Relaxed structures from a DFT study of one NO molecule in hydrogenated amorphous silicon carbonitride (SiCN:H) with 39% H (modelled as Si36N22C28H54)

They can include metastable forms, forms that only their symmetry keeps from distorting, and reference structures, such as a clean host or a free molecule. Many lattices were held, and may come from another functional. Learned potentials proposed many of the starting structures, and made any amorphous part.

A cell of the film with one added NO (28 C, 54 H, 23 N, 1 O and 36 Si atoms, net moment 1 μB), relaxed in r2SCAN+rVV10:
142
Lattice="11.5422 -0.4428 -0.017 -0.4551 11.1188 -0.7802 -0.0184 -0.7588 11.5805" pbc="T T T"
H 0.417 0.948 -0.066
Si 1.508 5.248 0.015
Si 5.464 7.43 -0.046
Si 2.535 2.318 0.071
N 11.335 4.269 0.1
Si 4.755 4.52 0.249
H 2.985 7.933 0.189
O 7.227 0.175 0.395
H 4.456 0.865 0.357
N 5.634 3.065 0.562
H 6.06 8.648 0.557
H 1.519 6.557 0.726
Si 11.213 2.682 0.814
C 2.82 4.09 0.805
H 3.017 0.024 0.92
H 9.78 2.291 0.916
C 3.549 0.983 0.96
H 10.712 10.46 0.999
Si 7.718 5.47 1.09
C 5.799 5.925 1.056
H 8.424 7.752 1.415
N 7.531 0.108 1.526
H 1.375 0.025 1.83
Si 6.253 3.122 2.139
N 7.779 4.008 2.146
H 9.61 6.667 2.072
C 8.529 6.86 2.051
H 4.497 9.245 2.16
C 0.482 -0.005 2.449
H 0.123 10.271 2.36
C 0.447 3.162 2.495
Si 2.181 3.851 2.582
H 6.942 9.104 2.555
H 2.894 10.29 2.595
Si 4.041 1.332 2.719
H 9.399 1.002 2.905
N 5.887 1.601 2.912
Si 5.514 5.803 2.952
H -0.157 3.847 3.102
N 5.183 4.115 3.074
H 10.378 5.002 3.141
H 1.222 5.889 3.173
N 6.613 8.499 3.309
Si 0.13 1.568 3.404
N 3.124 2.668 3.427
Si 4.895 8.63 3.439
N 1.997 5.333 3.541
N 4.326 6.989 3.519
N 9.979 1.053 3.745
Si 7.777 7.285 3.718
N 3.573 0.076 3.769
Si 8.131 4.403 3.872
H -0.041 7.576 4.022
H 7.223 10.391 3.98
C 9.906 4.999 4.132
H 10.504 9.674 4.113
C 6.885 5.788 4.279
Si 4.311 3.394 4.43
Si 3.12 6.221 4.508
Si 6.533 1.62 4.581
H 0.858 1.628 4.687
H 10.402 4.211 4.716
N 9.015 7.683 4.832
N 4.26 9.559 4.784
Si 10.395 6.649 4.891
C 7.893 2.914 4.958
C -0.442 10.268 5.03
C 7.589 0.241 5.23
Si 9.067 1.366 5.157
H 9.064 8.596 5.259
H 0.038 9.328 5.306
Si 4.062 0.1 5.405
C 4.083 4.928 5.423
C 4.973 1.888 5.512
H 0.832 -0.168 5.557
N 2.555 7.394 5.72
Si 5.803 5.654 5.858
H 6.367 8.058 5.938
Si 3.948 8.455 6.133
H 11.184 1.63 6.216
H 1.038 4.507 6.19
H 7.242 0.081 6.259
H 3.012 0.171 6.45
C 5.569 7.465 6.408
C 10.223 1.256 6.621
H 7.886 9.719 6.572
C 11.018 6.655 6.663
Si 7.893 3.468 6.772
Si 1.334 6.858 6.923
C 1.483 5.031 7.047
H 10.733 7.664 7.005
Si 3.293 4.751 7.055
Si 10.697 -0.455 7.221
Si 5.186 2.676 7.179
C 8.738 9.869 7.241
N 9.511 3.957 7.265
C 6.305 4.335 7.26
H 7.782 2.142 7.463
H 5.727 7.56 7.485
H 4.46 10.355 7.55
C 3.74 9.53 7.643
N 3.632 3.198 7.697
H 8.969 8.913 7.723
Si 10.007 5.53 7.85
H 2.744 9.959 7.762
H 7.964 6.773 7.887
H 1.421 -0.293 7.971
Si 10.133 2.454 8.025
H 5.709 1.725 8.199
N 4.077 5.815 8.239
C 0.518 -0.028 8.539
N 8.691 6.399 8.493
N 1.825 7.342 8.537
H -0.127 10.262 8.456
N 0.265 2.866 8.624
H 3.98 8.977 8.554
Si 0.808 4.496 8.707
H 8.855 -0.562 8.81
Si 5.53 5.074 8.912
H 1.436 8.177 8.96
H 3.451 0.933 9.325
Si 3.381 3.324 9.401
C 10.912 5.041 9.355
Si 2.936 6.333 9.443
H 6.259 7.34 9.382
Si 0.959 1.505 9.485
H 8.222 2.41 9.713
C 9.316 2.365 9.7
C 2.817 1.664 9.832
C 2.159 4.677 9.885
H -0.224 6.356 9.901
C 6.364 6.391 9.937
N 4.87 3.918 10.093
Si 8.181 6.228 10.144
H 9.625 1.45 10.221
Si 10.015 3.924 10.564
H 3.865 8.233 10.7
C 3.696 7.171 10.95
H 8.745 7.388 10.895
N 8.551 4.772 11.104
C 0.652 1.245 11.354
H 6.122 1.918 11.354

A cell of the film with one added NO (28 C, 54 H, 23 N, 1 O and 36 Si atoms, net moment 1 μB), relaxed in r2SCAN+rVV10:
142
Lattice="11.5422 -0.4428 -0.017 -0.4551 11.1188 -0.7802 -0.0184 -0.7588 11.5805" pbc="T T T"
H 0.413 0.951 -0.067
Si 5.456 7.431 -0.055
Si 1.501 5.251 0.007
Si 2.53 2.322 0.065
N 11.329 4.271 0.095
Si 4.748 4.526 0.24
H 2.977 7.93 0.181
H 4.453 0.864 0.356
H 6.046 8.651 0.546
N 5.619 3.073 0.557
H 1.51 6.562 0.717
Si 11.209 2.684 0.813
C 2.814 4.096 0.797
H 3.01 0.028 0.913
H 9.777 2.295 0.918
C 3.543 0.987 0.952
C 5.794 5.928 1.049
H 10.712 10.466 1.023
N 7.198 0.295 1.127
Si 7.712 5.473 1.082
H 8.419 7.755 1.409
O 8.056 -0.31 1.655
H 1.375 0.036 1.825
C 8.525 6.862 2.044
Si 6.249 3.123 2.127
N 7.775 4.01 2.138
H 9.605 6.668 2.063
H 4.497 9.25 2.154
H 0.147 10.282 2.37
C 0.493 0.003 2.459
C 0.448 3.168 2.492
H 6.942 9.08 2.53
Si 2.181 3.857 2.574
H 2.887 10.295 2.586
Si 4.038 1.336 2.71
H 9.436 0.966 2.91
N 5.884 1.605 2.905
Si 5.511 5.806 2.945
H -0.156 3.854 3.098
N 5.183 4.118 3.068
H 10.374 5.005 3.134
H 1.22 5.894 3.164
N 6.61 8.499 3.3
Si 0.148 1.579 3.412
N 3.122 2.672 3.418
Si 4.893 8.633 3.433
N 1.995 5.339 3.533
N 4.323 6.992 3.513
Si 7.775 7.285 3.712
N 3.572 0.08 3.761
N 9.998 1.062 3.756
Si 8.127 4.405 3.864
H 7.238 10.398 3.939
H -0.045 7.579 4.016
C 9.902 5.001 4.125
H 10.498 9.681 4.108
C 6.882 5.789 4.274
Si 4.309 3.397 4.421
Si 3.117 6.225 4.501
Si 6.532 1.624 4.573
H 0.877 1.648 4.694
H 10.398 4.213 4.708
N 9.01 7.684 4.827
N 4.259 9.562 4.777
Si 10.391 6.65 4.885
C 7.892 2.916 4.951
C 11.094 9.83 5.008
C 7.593 0.24 5.205
Si 9.068 1.371 5.155
H 9.066 8.603 5.241
H 0.035 9.333 5.299
Si 4.06 0.102 5.397
C 4.079 4.931 5.416
C 4.972 1.889 5.504
H 0.824 -0.159 5.555
N 2.552 7.396 5.714
Si 5.8 5.655 5.851
H 6.364 8.059 5.93
Si 3.945 8.457 6.126
H 7.24 0.056 6.228
H 11.178 1.63 6.217
H 1.032 4.509 6.182
H 3.01 0.174 6.442
C 5.565 7.467 6.4
C 10.216 1.257 6.622
H 7.882 9.715 6.566
C 11.013 6.657 6.657
Si 7.889 3.47 6.766
Si 1.329 6.86 6.916
Si 3.288 4.752 7.046
C 1.477 5.033 7.039
H 10.727 7.666 6.998
Si 10.69 -0.454 7.219
Si 5.182 2.679 7.172
C 8.732 9.869 7.237
N 9.505 3.958 7.261
C 6.3 4.337 7.253
H 7.775 2.143 7.455
H 5.725 7.562 7.478
H 4.458 10.356 7.546
C 3.737 9.531 7.637
N 3.627 3.199 7.688
H 8.963 8.915 7.722
Si 10.001 5.532 7.844
H 2.74 9.962 7.754
H 7.957 6.773 7.878
H 1.416 -0.291 7.967
Si 10.127 2.457 8.024
H 5.704 1.727 8.192
N 4.071 5.818 8.231
C 0.513 -0.027 8.536
N 8.684 6.401 8.484
N 1.82 7.344 8.529
H 3.973 8.977 8.547
H -0.13 10.263 8.453
N 0.259 2.868 8.621
Si 0.802 4.499 8.7
H 8.847 -0.559 8.803
Si 5.524 5.077 8.904
H 1.427 8.177 8.955
H 3.444 0.934 9.319
C 10.906 5.044 9.349
Si 3.375 3.326 9.393
Si 2.93 6.334 9.435
H 6.252 7.341 9.372
Si 0.953 1.507 9.481
H 8.216 2.414 9.712
C 9.31 2.368 9.698
C 2.811 1.667 9.825
C 2.153 4.679 9.877
H -0.229 6.359 9.895
C 6.358 6.394 9.929
N 4.864 3.922 10.084
Si 8.175 6.232 10.137
H 9.619 1.454 10.22
Si 10.009 3.927 10.56
H 3.855 8.234 10.697
C 3.688 7.171 10.942
H 8.739 7.391 10.886
N 8.546 4.776 11.096
C 0.647 1.248 11.35
H 6.081 1.886 11.354

A cell of the film with one added NO (28 C, 54 H, 23 N, 1 O and 36 Si atoms, net moment 1 μB), relaxed in r2SCAN+rVV10:
142
Lattice="11.5422 -0.4428 -0.017 -0.4551 11.1188 -0.7802 -0.0184 -0.7588 11.5805" pbc="T T T"
H 0.411 0.947 -0.061
Si 5.455 7.434 -0.05
Si 1.497 5.25 0.018
Si 2.527 2.32 0.075
N 11.324 4.268 0.103
H 2.977 7.936 0.19
Si 4.743 4.527 0.253
H 4.444 0.864 0.356
H 6.056 8.668 0.537
N 5.617 3.074 0.566
H 1.504 6.561 0.727
Si 11.206 2.681 0.817
C 2.809 4.094 0.807
H 3.007 0.027 0.921
H 9.773 2.289 0.921
C 3.539 0.986 0.961
H 10.729 10.448 1.016
Si 7.708 5.469 1.094
C 5.791 5.934 1.06
H 8.417 7.749 1.421
H 1.388 0.035 1.854
Si 6.242 3.112 2.141
N 7.768 4.006 2.148
H 9.601 6.665 2.078
C 8.521 6.858 2.057
H 4.492 9.241 2.163
H 0.141 10.277 2.384
C 0.493 -0.004 2.468
C 0.439 3.162 2.498
Si 2.176 3.849 2.585
H 6.941 9.101 2.57
H 2.885 10.292 2.593
Si 4.047 1.331 2.717
H 9.406 1.101 2.894
N 5.885 1.593 2.908
Si 5.505 5.803 2.955
H -0.163 3.849 3.103
N 5.175 4.116 3.075
H 10.368 5 3.144
H 1.215 5.888 3.172
N 6.604 8.497 3.319
Si 0.128 1.571 3.413
N 3.117 2.665 3.427
Si 4.885 8.629 3.445
N 1.988 5.332 3.543
N 4.317 6.988 3.524
N 9.971 1.067 3.745
Si 7.769 7.281 3.725
N 3.571 0.076 3.767
Si 8.12 4.401 3.874
H -0.049 7.573 4.024
H 7.209 10.382 4.015
C 9.896 4.996 4.135
H 10.491 9.674 4.114
C 6.875 5.786 4.284
Si 4.303 3.392 4.43
Si 3.111 6.22 4.511
Si 6.52 1.616 4.575
H 0.846 1.636 4.7
H 10.391 4.208 4.718
N 9.007 7.68 4.837
N 4.25 9.558 4.787
Si 10.387 6.646 4.894
C 7.881 2.912 4.959
C 11.09 9.825 5.012
C 7.579 0.244 5.242
Si 9.056 1.369 5.161
H 9.052 8.59 5.272
H 0.026 9.326 5.305
Si 4.053 0.101 5.405
C 4.073 4.926 5.426
C 4.964 1.887 5.514
H 0.823 -0.17 5.555
N 2.545 7.392 5.723
Si 5.793 5.652 5.862
H 6.357 8.058 5.942
Si 3.938 8.454 6.135
H 11.175 1.634 6.219
H 1.027 4.507 6.193
H 7.233 0.105 6.275
H 3 0.17 6.447
C 5.559 7.464 6.412
C 10.215 1.256 6.622
H 7.876 9.724 6.576
C 11.008 6.654 6.666
Si 7.883 3.466 6.774
Si 1.325 6.857 6.926
C 1.473 5.03 7.049
H 10.722 7.663 7.007
Si 3.283 4.749 7.057
Si 10.69 -0.454 7.22
Si 5.175 2.674 7.181
C 8.729 9.876 7.243
N 9.5 3.956 7.268
C 6.294 4.333 7.263
H 7.772 2.141 7.466
H 5.717 7.561 7.49
C 3.729 9.529 7.645
H 4.452 10.353 7.551
N 3.622 3.197 7.7
H 8.956 8.925 7.737
H 2.734 9.963 7.761
Si 9.996 5.529 7.852
H 7.954 6.773 7.889
H 1.414 -0.292 7.972
Si 10.122 2.454 8.028
H 5.699 1.723 8.203
N 4.067 5.815 8.241
C 0.51 -0.029 8.539
N 8.682 6.4 8.495
N 1.815 7.342 8.539
H -0.135 10.261 8.455
N 0.255 2.865 8.628
H 3.966 8.978 8.557
Si 0.797 4.496 8.709
H 8.854 -0.542 8.803
Si 5.519 5.072 8.914
H 1.428 8.178 8.962
H 3.443 0.933 9.329
Si 3.371 3.324 9.404
C 10.901 5.04 9.358
Si 2.927 6.333 9.445
H 6.251 7.335 9.38
Si 0.95 1.504 9.487
H 8.212 2.407 9.719
C 9.306 2.364 9.704
C 2.807 1.664 9.835
C 2.148 4.678 9.888
H -0.234 6.356 9.903
C 6.354 6.388 9.936
N 4.859 3.92 10.096
Si 8.17 6.228 10.146
H 9.617 1.449 10.224
N 6.199 9.904 10.22
Si 10.005 3.924 10.567
H 3.852 8.237 10.698
H 8.728 7.391 10.897
C 3.687 7.175 10.95
N 8.542 4.773 11.107
O 7.399 -0.354 11.252
C 0.643 1.245 11.356
H 6.098 1.917 11.358

A cell of the film with one added NO (28 C, 54 H, 23 N, 1 O and 36 Si atoms, net moment 1 μB), relaxed in r2SCAN+rVV10:
142
Lattice="11.5422 -0.4428 -0.017 -0.4551 11.1188 -0.7802 -0.0184 -0.7588 11.5805" pbc="T T T"
Si 5.451 7.427 -0.062
Si 1.496 5.248 -0.002
Si 2.522 2.317 0.055
N 11.323 4.268 0.083
Si 4.744 4.518 0.232
H 2.973 7.936 0.171
H 4.441 0.862 0.341
O 7.132 0.118 0.364
N 5.621 3.063 0.547
H 6.048 8.643 0.544
H 1.507 6.557 0.71
Si 11.201 2.681 0.797
C 2.807 4.089 0.788
H 3.002 0.022 0.904
C 3.534 0.982 0.944
H 9.768 2.292 0.9
C 5.787 5.922 1.04
H 10.698 10.459 0.985
Si 7.705 5.468 1.074
H 8.411 7.75 1.398
N 7.498 0.089 1.478
H 1.361 0.024 1.814
C 8.516 6.858 2.035
Si 6.241 3.119 2.123
N 7.767 4.006 2.13
H 9.597 6.665 2.055
H 4.485 9.245 2.143
H 0.111 10.271 2.345
C 0.469 -0.006 2.433
C 0.435 3.161 2.478
H 6.929 9.1 2.536
Si 2.169 3.85 2.565
H 2.88 10.289 2.578
Si 4.027 1.331 2.703
H 9.39 1.023 2.885
N 5.874 1.599 2.896
Si 5.502 5.801 2.935
H -0.168 3.847 3.085
N 5.171 4.113 3.058
H 10.365 5 3.126
H 1.21 5.888 3.155
N 6.6 8.498 3.292
Si 0.119 1.568 3.388
N 3.111 2.668 3.41
Si 4.882 8.629 3.423
N 1.985 5.333 3.524
N 4.313 6.988 3.502
N 9.967 1.058 3.728
Si 7.765 7.283 3.701
N 3.558 0.075 3.752
Si 8.119 4.402 3.856
H -0.053 7.575 4.005
H 7.213 10.389 3.963
C 9.894 4.997 4.117
H 10.489 9.674 4.096
C 6.873 5.787 4.263
Si 4.299 3.393 4.413
Si 3.108 6.221 4.491
Si 6.52 1.618 4.564
H 0.846 1.627 4.67
H 10.389 4.21 4.7
N 9.002 7.681 4.816
N 4.247 9.558 4.767
C 7.88 2.913 4.942
Si 10.383 6.647 4.875
C 11.086 9.825 4.996
Si 9.055 1.366 5.141
C 7.577 0.24 5.213
H 9.053 8.596 5.24
H 0.024 9.327 5.288
Si 4.049 0.099 5.389
C 4.07 4.927 5.407
H 0.818 -0.168 5.54
C 4.96 1.887 5.495
N 2.543 7.393 5.703
Si 5.791 5.653 5.841
H 6.355 8.057 5.921
Si 3.936 8.454 6.116
H 7.231 0.079 6.243
H 11.172 1.629 6.199
H 1.025 4.507 6.174
H 2.999 0.17 6.434
C 5.557 7.464 6.391
C 10.211 1.255 6.604
C 11.005 6.654 6.647
H 7.875 9.715 6.557
Si 7.88 3.467 6.756
Si 1.322 6.858 6.907
Si 3.281 4.75 7.038
C 1.47 5.031 7.03
H 10.72 7.664 6.989
Si 10.684 -0.455 7.204
Si 5.173 2.675 7.163
N 9.498 3.956 7.249
C 6.292 4.334 7.244
C 8.726 9.869 7.226
H 7.769 2.141 7.447
H 5.715 7.559 7.469
H 4.449 10.354 7.533
C 3.728 9.529 7.626
N 3.619 3.197 7.68
H 8.958 8.916 7.712
H 2.732 9.959 7.745
Si 9.994 5.53 7.833
H 7.951 6.773 7.871
H 1.41 -0.291 7.951
Si 10.12 2.454 8.008
H 5.696 1.724 8.182
N 4.065 5.815 8.223
H -0.136 10.261 8.437
C 0.507 -0.029 8.521
N 8.678 6.398 8.476
N 1.813 7.342 8.52
H 3.968 8.976 8.537
N 0.253 2.866 8.607
Si 0.795 4.496 8.69
H 8.841 -0.559 8.792
Si 5.518 5.073 8.896
H 1.426 8.178 8.944
H 3.438 0.932 9.308
C 10.899 5.041 9.338
Si 3.369 3.323 9.384
Si 2.924 6.333 9.427
H 6.246 7.339 9.367
Si 0.946 1.504 9.468
H 8.21 2.408 9.698
C 9.305 2.364 9.684
C 2.805 1.663 9.815
C 2.147 4.677 9.868
H -0.236 6.356 9.884
C 6.352 6.39 9.921
N 4.858 3.916 10.076
Si 8.169 6.227 10.128
H 9.614 1.449 10.204
Si 10.003 3.923 10.548
H 3.857 8.232 10.683
C 3.685 7.171 10.933
H 8.732 7.387 10.879
N 8.539 4.771 11.087
C 0.638 1.245 11.337
H 6.101 1.904 11.339
H 0.385 0.189 11.498

A cell of the film with one added NO (28 C, 54 H, 23 N, 1 O and 36 Si atoms, net moment 1 μB), relaxed in r2SCAN+rVV10:
142
Lattice="11.5422 -0.4428 -0.017 -0.4551 11.1188 -0.7802 -0.0184 -0.7588 11.5805" pbc="T T T"
N 0.532 9.257 -0.42
H 0.413 0.941 -0.064
Si 5.455 7.431 -0.053
Si 1.506 5.236 0.011
Si 2.533 2.307 0.068
N 11.33 4.266 0.095
Si 4.747 4.52 0.244
H 2.976 7.895 0.196
O -0.038 8.466 0.22
H 4.454 0.855 0.355
H 6.051 8.663 0.533
N 5.626 3.068 0.559
H 1.541 6.528 0.743
Si 11.213 2.681 0.815
C 2.818 4.08 0.796
H 3.013 0.014 0.915
H 9.78 2.287 0.923
C 3.546 0.974 0.955
Si 7.709 5.468 1.092
C 5.791 5.929 1.054
H 10.737 10.561 1.074
H 8.423 7.747 1.415
H 1.4 0.14 1.893
Si 6.241 3.112 2.138
N 7.768 4.004 2.147
H 9.601 6.66 2.078
C 8.522 6.856 2.054
H 4.489 9.242 2.159
H 0.17 10.345 2.408
C 0.513 0.083 2.518
C 0.44 3.199 2.496
Si 2.185 3.857 2.574
H 6.939 9.095 2.553
H 2.887 10.29 2.589
Si 4.047 1.328 2.712
H 9.424 1.186 2.904
N 5.881 1.595 2.906
Si 5.504 5.802 2.949
H -0.156 3.918 3.068
N 5.171 4.116 3.068
H 10.356 5.007 3.14
H 1.227 5.896 3.156
N 6.604 8.498 3.309
N 3.113 2.663 3.417
Si 4.886 8.63 3.44
Si 0.134 1.646 3.46
N 1.998 5.339 3.531
N 4.319 6.99 3.521
Si 7.768 7.281 3.719
N 3.57 0.075 3.764
N 9.975 1.117 3.762
Si 8.116 4.401 3.874
H -0.055 7.575 4.018
H 7.219 10.393 3.975
C 9.891 4.998 4.134
H 10.473 9.697 4.111
C 6.873 5.786 4.279
Si 4.299 3.389 4.424
Si 3.114 6.222 4.507
Si 6.514 1.615 4.572
H 10.391 4.208 4.711
H 0.838 1.732 4.754
N 9.003 7.681 4.833
N 4.25 9.558 4.784
Si 10.383 6.647 4.89
C 7.87 2.914 4.961
C 11.076 9.838 5.008
C 7.574 0.24 5.229
Si 9.043 1.376 5.173
H 9.053 8.595 5.26
H 0.023 9.338 5.281
Si 4.049 0.099 5.402
C 4.071 4.924 5.42
C 4.958 1.884 5.511
H 0.8 -0.144 5.559
N 2.543 7.392 5.719
Si 5.79 5.65 5.857
H 6.354 8.054 5.937
Si 3.936 8.452 6.131
H 11.156 1.619 6.233
H 1.026 4.508 6.184
H 7.224 0.069 6.255
H 2.994 0.165 6.443
C 5.556 7.462 6.407
C 10.195 1.245 6.636
H 7.866 9.704 6.578
C 11.005 6.649 6.66
Si 7.874 3.463 6.773
Si 1.321 6.853 6.922
C 1.472 5.027 7.044
H 10.721 7.656 7.008
Si 3.282 4.747 7.051
Si 10.674 -0.464 7.231
Si 5.171 2.671 7.176
C 8.718 9.852 7.248
N 9.493 3.947 7.262
C 6.289 4.332 7.26
H 7.759 2.138 7.465
H 5.716 7.556 7.485
C 3.728 9.525 7.643
H 4.452 10.347 7.553
N 3.618 3.194 7.694
H 8.951 8.896 7.728
Si 9.993 5.519 7.842
H 2.734 9.962 7.759
H 7.958 6.774 7.887
H 1.399 -0.312 7.976
Si 10.115 2.449 8.032
H 5.692 1.721 8.198
N 4.067 5.811 8.236
C 0.499 -0.042 8.546
N 8.682 6.393 8.491
N 1.81 7.336 8.537
H -0.145 10.252 8.469
N 0.251 2.853 8.623
H 3.962 8.971 8.555
Si 0.795 4.483 8.7
H 8.836 -0.579 8.818
Si 5.518 5.068 8.908
H 1.505 8.224 8.922
H 3.44 0.929 9.314
C 10.899 5.024 9.34
Si 3.369 3.318 9.398
Si 2.926 6.326 9.439
H 6.25 7.331 9.373
Si 0.947 1.494 9.485
H 8.209 2.41 9.723
C 9.303 2.364 9.708
C 2.806 1.656 9.826
C 2.146 4.672 9.878
H -0.23 6.342 9.865
C 6.352 6.385 9.931
N 4.858 3.914 10.089
Si 8.17 6.226 10.143
H 9.613 1.448 10.227
Si 10.007 3.923 10.564
H 3.823 8.229 10.72
H 8.715 7.394 10.891
C 3.681 7.16 10.952
N 8.546 4.775 11.105
C 0.647 1.239 11.358
H 6.107 1.913 11.351

A cell of the film with one added NO (28 C, 54 H, 23 N, 1 O and 36 Si atoms, net moment 1 μB), relaxed in r2SCAN+rVV10:
142
Lattice="11.5422 -0.4428 -0.017 -0.4551 11.1188 -0.7802 -0.0184 -0.7588 11.5805" pbc="T T T"
O 0.351 8.824 -0.264
H 0.412 0.932 -0.05
Si 1.5 5.219 0.011
Si 5.454 7.427 -0.046
Si 2.53 2.302 0.076
N 11.328 4.255 0.101
H 2.982 7.895 0.209
Si 4.747 4.518 0.252
H 4.449 0.848 0.362
H 6.05 8.659 0.541
N 5.621 3.064 0.567
H 1.52 6.526 0.741
Si 11.209 2.671 0.825
C 2.815 4.079 0.805
N 0.518 8.434 0.829
H 3.008 0.01 0.924
H 9.776 2.28 0.933
C 3.542 0.969 0.963
Si 7.708 5.463 1.101
C 5.79 5.925 1.062
H 10.747 10.512 1.108
H 8.412 7.743 1.424
H 1.404 0.12 1.911
Si 6.238 3.108 2.146
H 9.6 6.666 2.083
C 8.518 6.853 2.063
N 7.766 3.999 2.156
H 4.487 9.237 2.168
C 0.522 0.07 2.542
C 0.439 3.193 2.505
H 0.193 10.354 2.458
Si 2.181 3.853 2.584
H 6.928 9.077 2.552
H 2.869 10.288 2.598
Si 4.045 1.322 2.721
H 9.428 1.166 2.914
N 5.879 1.591 2.914
Si 5.501 5.798 2.958
H -0.159 3.909 3.079
N 5.168 4.112 3.075
H 10.354 5.006 3.149
H 1.224 5.894 3.164
N 6.6 8.49 3.319
N 3.111 2.659 3.425
Si 4.881 8.625 3.449
Si 0.137 1.64 3.47
N 1.994 5.336 3.538
N 4.316 6.984 3.528
Si 7.765 7.276 3.729
N 3.569 0.069 3.772
N 9.978 1.117 3.773
Si 8.114 4.396 3.883
H -0.057 7.571 4.032
H 7.216 10.386 3.979
C 9.889 4.994 4.143
H 10.466 9.691 4.12
C 6.87 5.78 4.288
Si 4.298 3.385 4.431
Si 3.111 6.218 4.515
Si 6.513 1.611 4.58
H 10.39 4.204 4.718
H 0.839 1.733 4.766
N 8.999 7.675 4.845
N 4.246 9.552 4.793
Si 10.381 6.643 4.901
C 7.868 2.91 4.971
C 11.069 9.834 5.017
C 7.575 0.235 5.232
Si 9.043 1.373 5.18
H 9.049 8.59 5.268
H 0.018 9.336 5.29
Si 4.047 0.093 5.41
C 4.069 4.919 5.428
C 4.957 1.879 5.518
H 0.792 -0.146 5.567
N 2.542 7.385 5.728
Si 5.787 5.646 5.864
H 6.351 8.05 5.944
Si 3.933 8.448 6.142
H 11.154 1.615 6.242
H 1.026 4.492 6.189
H 7.226 0.067 6.259
C 5.554 7.457 6.415
H 2.991 0.161 6.451
C 10.192 1.242 6.645
H 7.861 9.702 6.584
C 11.004 6.645 6.672
Si 7.872 3.46 6.782
Si 1.32 6.847 6.928
C 1.467 5.018 7.046
H 10.72 7.654 7.017
Si 3.278 4.741 7.058
Si 10.669 -0.467 7.24
Si 5.169 2.667 7.184
N 9.491 3.944 7.273
C 6.286 4.329 7.268
C 8.711 9.85 7.255
H 7.757 2.135 7.474
H 5.714 7.552 7.492
H 4.439 10.351 7.559
N 3.616 3.189 7.702
H 8.943 8.894 7.736
C 3.723 9.521 7.653
H 2.724 9.943 7.775
Si 9.991 5.517 7.853
H 7.952 6.764 7.895
H 1.395 -0.317 7.985
Si 10.112 2.445 8.041
H 5.691 1.717 8.206
N 4.061 5.808 8.243
N 8.68 6.39 8.5
N 1.814 7.333 8.539
H -0.151 10.25 8.477
C 0.494 -0.045 8.554
N 0.248 2.851 8.633
H 3.965 8.968 8.562
Si 0.793 4.481 8.706
H 8.828 -0.581 8.824
Si 5.514 5.067 8.915
H 1.368 8.123 8.992
H 3.435 0.922 9.325
Si 3.369 3.313 9.405
C 10.898 5.023 9.353
Si 2.921 6.325 9.447
H 6.251 7.329 9.382
Si 0.943 1.49 9.494
H 8.206 2.404 9.732
C 9.3 2.357 9.717
C 2.803 1.653 9.836
C 2.143 4.667 9.886
H -0.239 6.342 9.888
C 6.353 6.381 9.939
N 4.857 3.911 10.096
H 9.612 1.442 10.234
Si 8.17 6.221 10.151
Si 10.003 3.917 10.571
H 3.824 8.222 10.724
H 8.725 7.384 10.902
C 3.682 7.154 10.96
N 8.544 4.768 11.114
C 0.644 1.23 11.368
H 6.1 1.907 11.358
